Relaxed structures: Al0.4375Ga0.5625N/In0.1875Al0.8125N on GaN(0001)

Each layer is strained to the substrate's lattice, and an alloy is one quasirandom cell.

A superlattice of the two layers (Al31Ga13In4N48), relaxed in r2SCAN:
96
Lattice="6.364 0 0 -3.182 5.5114 0 0 0 30.596" pbc="T T T"
N 3.146 1.835 0.635
N 0.035 1.853 0.612
N -1.581 4.59 0.675
N 1.578 4.55 0.66
Al 1.592 0.915 1.234
Ga 4.772 0.916 1.244
Al -0.002 3.664 1.237
Al 3.181 3.659 1.214
N 1.625 0.933 3.136
N 3.18 3.624 3.122
N -0.001 3.666 3.125
N 4.738 0.932 3.2
Ga 0.007 1.832 3.772
Al 3.173 1.838 3.77
Ga -1.598 4.584 3.758
Ga 1.595 4.575 3.773
N 0.004 1.836 5.722
N 3.175 1.876 5.685
N -1.626 4.57 5.723
N 1.623 4.565 5.742
Ga 1.595 0.912 6.341
Ga 4.766 0.919 6.328
Al 3.185 3.667 6.327
Ga -0.007 3.674 6.351
N 3.223 3.692 8.23
N 1.56 0.894 8.31
N 4.806 0.938 8.294
N -0.036 3.656 8.319
Al 0.006 1.837 8.884
Ga 3.181 1.846 8.888
Al -1.597 4.589 8.893
Ga 1.603 4.585 8.886
N 0.039 1.855 10.782
N 3.15 1.864 10.844
N -1.597 4.591 10.811
N 1.602 4.552 10.849
Al 1.587 0.919 11.393
Ga 4.785 0.927 11.407
Al -0.003 3.667 11.382
Al 3.191 3.674 11.433
N 1.616 0.943 13.293
N 3.186 3.634 13.348
N -0.002 3.662 13.274
N 4.752 0.945 13.357
Al 3.176 1.815 13.933
Ga -1.568 4.608 13.933
Ga 1.57 4.598 13.937
Ga 0.009 1.84 13.972
N 3.178 1.688 15.824
N -1.461 4.671 15.881
N 1.461 4.666 15.885
N 0.002 1.839 15.966
Al 1.608 0.918 16.516
Al 4.754 0.918 16.508
Al -0.001 3.688 16.521
In 3.183 3.665 16.515
N 1.598 0.925 18.444
N 4.764 0.926 18.44
N -0.002 3.683 18.434
N 3.181 3.677 18.639
Al -0.001 1.847 19.023
Al 3.182 1.832 19.089
Al -1.576 4.602 19.065
Al 1.574 4.603 19.063
N -0.001 1.855 20.938
N -1.58 4.597 20.948
N 1.578 4.597 20.947
N 3.181 1.844 20.988
Al 1.583 0.911 21.511
Al 4.779 0.91 21.512
Al -0.001 3.697 21.541
Al 3.181 3.707 21.534
N 1.575 0.783 23.364
N 4.789 0.783 23.364
N 0 3.807 23.444
N 3.181 3.825 23.476
In 3.182 1.827 24.147
Al -1.573 4.614 24.09
Al 1.572 4.614 24.091
In -0.001 1.843 24.2
N -1.461 4.678 26.028
N 1.461 4.678 26.031
N 3.182 1.695 26.284
N 0 1.837 26.361
Al 1.602 0.889 26.831
Al 4.762 0.89 26.834
Al -0.001 3.717 26.772
In 3.183 3.722 26.787
N 1.592 0.887 28.74
N 4.772 0.89 28.747
N -0.002 3.692 28.707
N 3.184 3.674 28.92
Al 0.003 1.833 29.29
Al 3.179 1.808 29.341
Al -1.577 4.591 29.379
Al 1.576 4.588 29.373
